Relaxed structures from a DFT study of Pt on Cu's site at the 1/2⟨110⟩ 60° dislocation in Cu (Fm-3m)

They can include metastable forms and reference structures, such as a clean host or a free molecule. Learned potentials proposed many of the starting structures, and made any amorphous part.

The defect in the dipole's cell (Cu629Pt), relaxed in PBEsol with the first 423 atoms held:
630
Lattice="38.3183 0 -0.6299 1.134 24.7042 0.6525 0 0 7.559" pbc="T T T"
Cu 37.302 9.267 -0.253
Cu 34.447 11.239 -0.177
Cu 25.798 4.902 -0.086
Cu 21.376 4.965 -0.121
Cu 16.905 5.121 -0.135
Cu 22.924 6.986 -0.073
Cu 27.272 6.958 -0.053
Cu 31.613 7.018 -0.056
Cu 18.603 7.118 -0.092
Cu 35.933 7.139 -0.117
Cu 33.022 9.123 -0.106
Cu 36.321 1.027 0.007
Cu 33.232 2.956 -0.027
Cu 37.722 3.107 0.033
Cu 30.205 4.933 -0.049
Cu 34.618 5.036 -0.019
Cu 24.434 9.028 -0.037
Cu 28.729 9.04 -0.048
Cu 20.152 9.137 -0.045
Cu 1.882 7.311 0.271
Cu 36.044 23.65 0.636
Cu 2.519 1.179 0.718
Cu 0.779 5.183 0.729
Cu 37.773 19.651 0.664
Cu 39.147 21.733 0.676
Cu 3.948 3.23 0.837
Cu 36.519 17.538 0.844
Cu 7.054 1.239 0.867
Cu 38.01 13.446 0.908
Cu 16.083 1.089 0.986
Cu 11.574 1.232 0.953
Cu 8.514 3.272 1.002
Cu 5.376 5.264 1.049
Cu 36.582 11.314 0.997
Cu 17.604 3.058 1.067
Cu 13.071 3.241 1.051
Cu 19.151 5.034 1.129
Cu 14.624 5.216 1.125
Cu 9.965 5.306 1.124
Cu 38.073 7.225 1.056
Cu 35.164 9.186 1.094
Cu 34.068 0.947 1.237
Cu 23.59 4.921 1.154
Cu 28.002 4.907 1.194
Cu 32.408 4.977 1.225
Cu 20.756 7.04 1.176
Cu 25.098 6.959 1.198
Cu 29.444 6.98 1.209
Cu 33.777 7.071 1.185
Cu 16.478 7.215 1.163
Cu 8.213 7.37 1.197
Cu 12.332 7.409 1.169
Cu 26.582 9.021 1.222
Cu 22.288 9.067 1.22
Cu 30.876 9.075 1.191
Cu 18.027 9.23 1.212
Cu 13.807 9.441 1.219
Cu 9.595 9.493 1.25
Cu 32.311 11.181 1.15
Cu 35.471 3.026 1.258
Cu 36.843 5.107 1.274
Cu 5.38 9.435 1.33
Cu 19.519 11.247 1.256
Cu 6.79 11.538 1.327
Cu 15.279 11.455 1.26
Cu 11.032 11.574 1.276
Cu 16.753 13.47 1.3
Cu 8.23 13.638 1.325
Cu 12.496 13.624 1.302
Cu 9.696 15.72 1.333
Cu 13.987 15.659 1.337
Cu 6.839 17.767 1.347
Cu 3.883 19.775 1.335
Cu 2.234 23.81 1.326
Cu 4.005 7.338 1.35
Cu 2.533 11.462 1.442
Cu 3.964 13.57 1.393
Cu 1.111 15.571 1.445
Cu 5.401 15.675 1.358
Cu 2.503 17.683 1.365
Cu 15.524 17.684 1.382
Cu 11.186 17.778 1.36
Cu 8.288 19.837 1.367
Cu 12.703 19.811 1.406
Cu 5.296 21.849 1.355
Cu 9.753 21.882 1.421
Cu 6.732 23.905 1.412
Cu 1.119 9.351 1.524
Cu 14.21 21.822 1.469
Cu 15.713 23.815 1.548
Cu 11.227 23.913 1.505
Cu 0.26 1.11 1.93
Cu 36.899 21.653 1.904
Cu 38.3 23.733 1.927
Cu 1.669 3.186 1.986
Cu 38.663 17.619 2.031
Cu 4.785 1.219 2.052
Cu 9.318 1.248 2.18
Cu 13.827 1.177 2.232
Cu 6.231 3.251 2.2
Cu 3.078 5.236 2.17
Cu 38.716 11.397 2.162
Cu 37.29 15.494 2.156
Cu 15.343 3.156 2.32
Cu 10.794 3.279 2.294
Cu 37.302 9.267 2.267
Cu 34.447 11.239 2.343
Cu 35.876 13.363 2.262
Cu 25.798 4.902 2.434
Cu 21.376 4.965 2.399
Cu 16.905 5.121 2.384
Cu 7.662 5.286 2.365
Cu 12.299 5.29 2.387
Cu 22.924 6.986 2.447
Cu 18.603 7.118 2.427
Cu 35.933 7.139 2.403
Cu 14.389 7.326 2.424
Cu 10.282 7.41 2.438
Cu 33.022 9.123 2.414
Cu 36.321 1.027 2.526
Cu 33.232 2.956 2.492
Cu 30.205 4.933 2.47
Cu 34.618 5.036 2.501
Cu 27.272 6.958 2.466
Cu 31.613 7.018 2.463
Cu 6.117 7.343 2.503
Cu 24.434 9.028 2.483
Cu 28.729 9.04 2.472
Cu 20.152 9.137 2.475
Cu 15.915 9.339 2.473
Cu 7.49 9.461 2.54
Cu 11.7 9.499 2.49
Cu 17.398 11.351 2.517
Cu 13.156 11.537 2.525
Cu 37.722 3.107 2.552
Cu 4.665 11.505 2.634
Cu 8.911 11.566 2.556
Cu 6.098 13.609 2.611
Cu 10.362 13.648 2.569
Cu 14.627 13.561 2.56
Cu 16.121 15.583 2.602
Cu 7.548 15.706 2.6
Cu 11.843 15.705 2.593
Cu 4.669 17.732 2.61
Cu 13.359 17.744 2.632
Cu 9.011 17.784 2.611
Cu 1.675 19.72 2.579
Cu 6.086 19.815 2.609
Cu 10.493 19.836 2.647
Cu 3.066 21.799 2.589
Cu 7.524 21.876 2.647
Cu 4.482 23.87 2.623
Cu 3.256 9.406 2.669
Cu 1.828 13.517 2.715
Cu 3.254 15.63 2.651
Cu 14.919 19.76 2.68
Cu 16.449 21.751 2.742
Cu 11.98 21.866 2.709
Cu 8.982 23.918 2.724
Cu 1.882 7.311 2.79
Cu 13.468 23.881 2.791
Cu 2.519 1.179 3.238
Cu 0.779 5.183 3.249
Cu 37.773 19.651 3.183
Cu 39.147 21.733 3.195
Cu 36.044 23.65 3.156
Cu 7.054 1.239 3.387
Cu 3.948 3.23 3.357
Cu 38.01 13.446 3.427
Cu 36.519 17.538 3.364
Cu 16.083 1.089 3.505
Cu 11.574 1.232 3.472
Cu 8.514 3.272 3.521
Cu 36.582 11.314 3.517
Cu 17.604 3.058 3.587
Cu 13.071 3.241 3.571
Cu 19.151 5.034 3.649
Cu 14.624 5.216 3.644
Cu 5.376 5.264 3.569
Cu 9.965 5.306 3.644
Cu 38.073 7.225 3.576
Cu 35.164 9.186 3.614
Cu 23.59 4.921 3.674
Cu 28.002 4.907 3.713
Cu 32.408 4.977 3.744
Cu 20.756 7.04 3.696
Cu 25.098 6.959 3.718
Cu 29.444 6.98 3.729
Cu 33.777 7.071 3.705
Cu 16.478 7.215 3.683
Cu 8.213 7.37 3.717
Cu 12.332 7.409 3.689
Cu 26.582 9.021 3.741
Cu 22.288 9.067 3.739
Cu 30.876 9.075 3.711
Cu 18.027 9.23 3.732
Cu 13.807 9.441 3.739
Cu 32.311 11.181 3.669
Cu 34.068 0.947 3.757
Cu 35.471 3.026 3.777
Cu 36.843 5.107 3.793
Cu 5.38 9.435 3.849
Cu 9.595 9.493 3.769
Cu 19.519 11.247 3.776
Cu 6.79 11.538 3.847
Cu 15.279 11.455 3.779
Cu 11.032 11.574 3.796
Cu 16.753 13.47 3.819
Cu 8.23 13.638 3.844
Cu 12.496 13.624 3.822
Cu 2.234 23.81 3.846
Cu 4.005 7.338 3.87
Cu 3.964 13.57 3.913
Cu 5.401 15.675 3.878
Cu 9.696 15.72 3.853
Cu 13.987 15.659 3.857
Cu 2.503 17.683 3.885
Cu 15.524 17.684 3.902
Cu 6.839 17.767 3.866
Cu 11.186 17.778 3.88
Cu 3.883 19.775 3.854
Cu 8.288 19.837 3.887
Cu 12.703 19.811 3.925
Cu 5.296 21.849 3.875
Cu 9.753 21.882 3.941
Cu 6.732 23.905 3.932
Cu 1.119 9.351 4.043
Cu 2.533 11.462 3.961
Cu 1.111 15.571 3.965
Cu 14.21 21.822 3.989
Cu 11.227 23.913 4.024
Cu 15.713 23.815 4.068
Cu 0.26 1.11 4.449
Cu 36.899 21.653 4.424
Cu 38.3 23.733 4.447
Cu 1.669 3.186 4.505
Cu 38.663 17.619 4.55
Cu 4.785 1.219 4.571
Cu 9.318 1.248 4.7
Cu 6.231 3.251 4.719
Cu 3.078 5.236 4.69
Cu 38.716 11.397 4.681
Cu 37.29 15.494 4.676
Cu 13.827 1.177 4.751
Cu 15.343 3.156 4.84
Cu 10.794 3.279 4.814
Cu 37.302 9.267 4.786
Cu 35.876 13.363 4.781
Cu 21.376 4.965 4.919
Cu 16.905 5.121 4.904
Cu 7.662 5.286 4.885
Cu 12.299 5.29 4.907
Cu 18.603 7.118 4.947
Cu 35.933 7.139 4.922
Cu 14.389 7.326 4.943
Cu 33.022 9.123 4.934
Cu 34.447 11.239 4.862
Cu 36.321 1.027 5.046
Cu 33.232 2.956 5.012
Cu 25.798 4.902 4.953
Cu 30.205 4.933 4.99
Cu 34.618 5.036 5.02
Cu 22.924 6.986 4.966
Cu 27.272 6.958 4.986
Cu 31.613 7.018 4.983
Cu 6.117 7.343 5.022
Cu 10.282 7.41 4.958
Cu 24.434 9.028 5.003
Cu 28.729 9.04 4.992
Cu 20.152 9.137 4.994
Cu 15.915 9.339 4.992
Cu 11.7 9.499 5.01
Cu 17.398 11.351 5.037
Cu 13.156 11.537 5.045
Cu 37.722 3.107 5.072
Cu 7.49 9.461 5.06
Cu 8.911 11.566 5.076
Cu 6.098 13.609 5.131
Cu 10.362 13.648 5.089
Cu 14.627 13.561 5.08
Cu 16.121 15.583 5.122
Cu 7.548 15.706 5.12
Cu 11.843 15.705 5.113
Cu 4.669 17.732 5.129
Cu 9.011 17.784 5.13
Cu 1.675 19.72 5.099
Cu 6.086 19.815 5.129
Cu 3.066 21.799 5.109
Cu 4.482 23.87 5.142
Cu 3.256 9.406 5.188
Cu 4.665 11.505 5.153
Cu 1.828 13.517 5.234
Cu 3.254 15.63 5.17
Cu 13.359 17.744 5.151
Cu 10.493 19.836 5.167
Cu 14.919 19.76 5.199
Cu 7.524 21.876 5.167
Cu 11.98 21.866 5.229
Cu 8.982 23.918 5.244
Cu 1.882 7.311 5.31
Cu 16.449 21.751 5.262
Cu 13.468 23.881 5.311
Cu 37.773 19.651 5.703
Cu 39.147 21.733 5.715
Cu 36.044 23.65 5.675
Cu 2.519 1.179 5.758
Cu 0.779 5.183 5.768
Cu 7.054 1.239 5.907
Cu 3.948 3.23 5.877
Cu 38.01 13.446 5.947
Cu 36.519 17.538 5.883
Cu 16.083 1.089 6.025
Cu 11.574 1.232 5.992
Cu 8.514 3.272 6.041
Cu 36.582 11.314 6.036
Cu 17.604 3.058 6.107
Cu 13.071 3.241 6.09
Cu 5.376 5.264 6.088
Cu 38.073 7.225 6.096
Cu 35.164 9.186 6.133
Cu 23.59 4.921 6.194
Cu 28.002 4.907 6.233
Cu 19.151 5.034 6.168
Cu 14.624 5.216 6.164
Cu 9.965 5.306 6.164
Cu 20.756 7.04 6.215
Cu 25.098 6.959 6.237
Cu 29.444 6.98 6.249
Cu 33.777 7.071 6.224
Cu 16.478 7.215 6.202
Cu 8.213 7.37 6.236
Cu 12.332 7.409 6.209
Cu 30.876 9.075 6.231
Cu 32.311 11.181 6.189
Cu 34.068 0.947 6.277
Cu 35.471 3.026 6.297
Cu 32.408 4.977 6.264
Cu 36.843 5.107 6.313
Cu 26.582 9.021 6.261
Cu 22.288 9.067 6.259
Cu 18.027 9.23 6.251
Cu 13.807 9.441 6.258
Cu 9.595 9.493 6.289
Cu 19.519 11.247 6.296
Cu 15.279 11.455 6.299
Cu 11.032 11.574 6.316
Cu 16.753 13.47 6.339
Cu 12.496 13.624 6.342
Cu 4.005 7.338 6.389
Cu 5.38 9.435 6.369
Cu 6.79 11.538 6.367
Cu 3.964 13.57 6.433
Cu 8.23 13.638 6.364
Cu 5.401 15.675 6.397
Cu 9.696 15.72 6.373
Cu 13.987 15.659 6.377
Cu 2.503 17.683 6.404
Cu 15.524 17.684 6.422
Cu 6.839 17.767 6.386
Cu 11.186 17.778 6.4
Cu 3.883 19.775 6.374
Cu 8.288 19.837 6.406
Cu 12.703 19.811 6.445
Cu 5.296 21.849 6.395
Cu 2.234 23.81 6.365
Cu 2.533 11.462 6.481
Cu 1.111 15.571 6.484
Cu 14.21 21.822 6.509
Cu 9.753 21.882 6.461
Cu 6.732 23.905 6.452
Cu 11.227 23.913 6.544
Cu 1.119 9.351 6.563
Cu 15.713 23.815 6.588
Cu 36.899 21.653 6.944
Cu 0.26 1.11 6.969
Cu 1.669 3.186 7.025
Cu 38.3 23.733 6.966
Cu 4.785 1.219 7.091
Cu 38.663 17.619 7.07
Cu 9.318 1.248 7.22
Cu 6.231 3.251 7.239
Cu 3.078 5.236 7.209
Cu 38.716 11.397 7.201
Cu 37.29 15.494 7.196
Cu 13.827 1.177 7.271
Cu 10.794 3.279 7.334
Cu 35.876 13.363 7.301
Cu 15.343 3.156 7.359
Cu 7.662 5.286 7.405
Cu 12.299 5.29 7.426
Cu 6.117 7.343 7.542
Cu 14.389 7.326 7.463
Cu 10.282 7.41 7.478
Cu 15.915 9.339 7.512
Cu 11.7 9.499 7.53
Cu 7.49 9.461 7.58
Cu 17.398 11.351 7.556
Cu 13.156 11.537 7.565
Cu 8.911 11.566 7.595
Cu 10.362 13.648 7.61
Cu 14.627 13.561 7.599
Cu 16.121 15.583 7.641
Cu 7.548 15.706 7.64
Cu 11.843 15.705 7.633
Cu 4.669 17.732 7.649
Cu 1.675 19.72 7.619
Cu 6.086 19.815 7.648
Cu 3.066 21.799 7.628
Cu 3.256 9.406 7.708
Cu 4.665 11.505 7.673
Cu 6.098 13.609 7.651
Cu 3.254 15.63 7.69
Cu 13.359 17.744 7.671
Cu 9.011 17.784 7.651
Cu 10.493 19.836 7.686
Cu 14.919 19.76 7.72
Cu 7.524 21.876 7.688
Cu 11.98 21.866 7.75
Cu 4.482 23.87 7.662
Cu 1.828 13.517 7.754
Cu 16.449 21.751 7.781
Cu 8.982 23.918 7.763
Cu 13.468 23.881 7.83
Cu 18.336 0.995 -0.264
Cu 27.319 0.826 -0.156
Cu 22.829 0.855 -0.233
Cu 19.85 2.973 -0.185
Cu 31.82 0.884 -0.056
Cu 24.317 2.869 -0.147
Cu 28.773 2.869 -0.082
Cu 30.178 11.137 -0.063
Cu 31.61 13.244 -0.092
Cu 25.912 11.085 -0.016
Cu 21.644 11.161 -0.005
Cu 23.113 13.187 0.028
Cu 27.365 13.163 -0.006
Cu 28.784 15.279 0.006
Cu 30.16 17.398 0.031
Cu 24.568 15.22 0.062
Cu 25.994 17.257 0.128
Cu 21.883 17.398 0.129
Cu 23.96 19.451 0.176
Cu 28.666 19.462 0.201
Cu 25.492 21.481 0.276
Cu 22.467 23.555 0.324
Cu 33.242 19.516 0.435
Cu 30.083 21.5 0.38
Cu 26.984 23.498 0.386
Cu 31.524 23.532 0.526
Cu 34.638 21.572 0.591
Cu 20.585 0.912 1.006
Cu 35.157 15.408 1.004
Cu 25.072 0.824 1.059
Cu 22.086 2.91 1.088
Cu 26.544 2.857 1.143
Cu 33.742 13.292 1.094
Cu 29.567 0.839 1.157
Cu 31 2.9 1.208
Cu 28.046 11.101 1.226
Cu 29.484 13.206 1.219
Cu 30.896 15.31 1.21
Cu 32.27 17.405 1.167
Cu 23.776 11.104 1.253
Cu 25.24 13.151 1.277
Cu 20.992 13.265 1.295
Cu 26.682 15.22 1.304
Cu 22.462 15.284 1.334
Cu 18.245 15.487 1.344
Cu 23.936 17.322 1.383
Cu 28.065 17.371 1.35
Cu 19.796 17.502 1.392
Cu 21.667 19.509 1.429
Cu 17.143 19.686 1.43
Cu 26.32 19.42 1.463
Cu 30.932 19.483 1.527
Cu 23.215 21.497 1.506
Cu 18.693 21.662 1.49
Cu 27.784 21.467 1.567
Cu 24.721 23.506 1.604
Cu 20.214 23.634 1.571
Cu 29.246 23.502 1.706
Cu 32.36 21.517 1.75
Cu 35.529 19.576 1.855
Cu 33.785 23.576 1.853
Cu 34.393 17.447 2.242
Cu 22.827 0.857 2.283
Cu 18.337 0.995 2.256
Cu 19.851 2.972 2.334
Cu 27.316 0.82 2.363
Cu 24.316 2.871 2.371
Cu 28.772 2.867 2.437
Cu 31.61 13.243 2.428
Cu 33.022 15.344 2.381
Cu 31.817 0.881 2.463
Cu 25.912 11.084 2.504
Cu 30.178 11.138 2.456
Cu 21.645 11.162 2.515
Cu 23.115 13.191 2.548
Cu 27.365 13.162 2.515
Cu 28.785 15.28 2.524
Cu 18.873 13.366 2.559
Cu 24.57 15.229 2.58
Cu 20.357 15.38 2.602
Cu 25.99 17.3 2.628
Cu 21.881 17.398 2.65
Cu 30.16 17.399 2.551
Cu 17.674 17.6 2.65
Cu 23.98 19.444 2.686
Cu 28.643 19.455 2.716
Cu 19.391 19.598 2.692
Cu 25.494 21.459 2.781
Cu 20.948 21.569 2.756
Cu 22.464 23.558 2.842
Cu 17.962 23.727 2.821
Cu 30.069 21.489 2.898
Cu 26.978 23.486 2.905
Cu 33.237 19.515 2.952
Cu 31.516 23.525 3.045
Cu 34.639 21.572 3.109
Cu 20.585 0.912 3.528
Cu 35.156 15.408 3.523
Cu 25.071 0.827 3.576
Cu 22.086 2.909 3.608
Cu 33.742 13.292 3.614
Cu 29.566 0.839 3.677
Cu 26.544 2.858 3.662
Cu 31 2.9 3.727
Cu 28.046 11.101 3.746
Cu 29.485 13.207 3.739
Cu 30.896 15.309 3.729
Cu 32.271 17.402 3.686
Cu 23.776 11.105 3.772
Cu 25.24 13.153 3.794
Cu 20.992 13.265 3.815
Cu 26.681 15.226 3.817
Cu 22.463 15.284 3.854
Cu 18.245 15.486 3.864
Cu 23.937 17.323 3.901
Cu 28.067 17.367 3.861
Cu 19.796 17.502 3.912
Cu 26.322 19.414 3.91
Cu 17.144 19.686 3.948
Cu 21.669 19.51 3.951
Cu 30.938 19.481 4.049
Cu 23.213 21.5 4.02
Cu 18.693 21.662 4.011
Cu 27.78 21.46 4.084
Cu 24.716 23.517 4.118
Cu 20.214 23.634 4.092
Cu 29.243 23.498 4.227
Cu 32.363 21.517 4.267
Cu 35.529 19.576 4.374
Cu 33.786 23.576 4.371
Cu 22.828 0.857 4.805
Cu 18.336 0.995 4.776
Cu 34.393 17.447 4.762
Cu 27.319 0.826 4.883
Cu 24.317 2.87 4.891
Cu 19.85 2.973 4.854
Cu 31.61 13.243 4.948
Cu 33.021 15.344 4.901
Cu 31.82 0.884 4.982
Cu 28.773 2.869 4.956
Cu 25.912 11.085 5.023
Cu 30.178 11.138 4.975
Cu 21.644 11.161 5.035
Cu 27.364 13.164 5.033
Cu 28.784 15.279 5.044
Cu 23.114 13.188 5.068
Cu 18.873 13.365 5.078
Cu 24.569 15.224 5.099
Cu 20.357 15.38 5.122
Cu 25.995 17.27 5.129
Cu 30.162 17.394 5.07
Cu 21.883 17.398 5.17
Cu 17.675 17.601 5.169
Cu 23.964 19.453 5.199
Cu 28.676 19.455 5.229
Cu 19.387 19.598 5.212
Cu 25.479 21.501 5.281
Cu 20.951 21.569 5.276
Cu 17.961 23.728 5.341
Cu 30.086 21.496 5.416
Cu 26.981 23.501 5.421
Cu 22.467 23.557 5.363
Cu 33.244 19.516 5.473
Cu 34.639 21.573 5.629
Cu 31.525 23.531 5.564
Cu 20.585 0.912 6.047
Cu 35.157 15.408 6.043
Cu 25.072 0.828 6.097
Cu 22.086 2.908 6.129
Cu 33.742 13.292 6.134
Cu 29.572 0.845 6.196
Cu 26.544 2.859 6.182
Cu 31.002 2.903 6.247
Cu 30.895 15.31 6.25
Cu 32.272 17.403 6.206
Cu 23.776 11.104 6.291
Cu 28.046 11.101 6.265
Cu 25.239 13.151 6.315
Cu 29.484 13.205 6.259
Cu 20.992 13.267 6.335
Cu 26.68 15.221 6.338
Cu 22.466 15.288 6.374
Cu 18.245 15.487 6.384
Cu 23.947 17.331 6.422
Cu 28.066 17.357 6.384
Cu 19.797 17.502 6.432
Pt 26.331 19.427 6.464
Cu 21.663 19.51 6.47
Cu 17.142 19.686 6.468
Cu 23.213 21.501 6.544
Cu 18.694 21.662 6.53
Cu 30.947 19.483 6.57
Cu 27.823 21.508 6.606
Cu 24.719 23.514 6.644
Cu 20.214 23.634 6.611
Cu 29.259 23.515 6.746
Cu 32.366 21.52 6.788
Cu 35.53 19.576 6.894
Cu 33.787 23.578 6.892
Cu 34.393 17.448 7.282
Cu 33.021 15.345 7.421
Cu 18.873 13.365 7.598
Cu 20.357 15.38 7.641
Cu 17.675 17.601 7.689
Cu 19.386 19.598 7.731
Cu 20.951 21.568 7.796
Cu 17.961 23.728 7.861
